Relaxed structures from a DFT study of gaseous SeMe(iPr); name: isopropyl(methyl)selenium

They can include metastable forms and fragments. An ion may have rearranged or come apart. Learned potentials proposed many of the starting structures.

The neutral form of SeMe(iPr) (4 C, 10 H and 1 Se atoms, singlet), relaxed in ωB97X-D3(BJ):
15
pbc="F F F"
Se -0.35 1.252 0.978
C -2.027 0.343 1.295
H -1.849 -0.619 1.794
H -2.62 0.985 1.962
H -2.584 0.189 0.362
C -0.097 -0.503 -1.314
C 0.572 -0.178 0.017
C 2.024 0.257 -0.159
H 0.437 -1.326 -1.821
H -0.087 0.376 -1.978
H -1.143 -0.818 -1.182
H 0.532 -1.058 0.68
H 2.087 1.174 -0.768
H 2.505 0.456 0.81
H 2.599 -0.529 -0.675

The cation of SeMe(iPr) (4 C, 10 H and 1 Se atoms, charge +1, doublet), relaxed in ωB97X-D3(BJ):
15
pbc="F F F"
Se 0.338 -1.112 1.085
C -0.279 -2.42 -0.163
H 0.226 -2.272 -1.127
H -0.064 -3.412 0.256
H -1.367 -2.291 -0.28
C -0.989 0.811 -0.557
C 0.41 0.483 -0.03
C 1.045 1.596 0.798
H -0.91 1.718 -1.177
H -1.404 0.014 -1.191
H -1.691 1.027 0.263
H 1.072 0.176 -0.858
H 1.16 2.484 0.159
H 0.409 1.878 1.651
H 2.044 1.321 1.171

The anion of SeMe(iPr) (4 C, 10 H and 1 Se atoms, charge -1, doublet), relaxed in ωB97X-D3(BJ):
15
pbc="F F F"
Se -2.279 -1.388 0.696
C -0.586 -2.28 0.254
H 0.123 -1.58 -0.22
H -0.103 -2.684 1.16
H -0.749 -3.117 -0.444
C -0.166 1.193 -1.322
C 0.954 1.009 -0.353
C 0.676 1.14 1.108
H -0.629 2.194 -1.218
H 0.158 1.071 -2.369
H -0.98 0.464 -1.107
H 1.844 0.454 -0.674
H 0.279 2.143 1.356
H -0.116 0.42 1.41
H 1.574 0.964 1.724
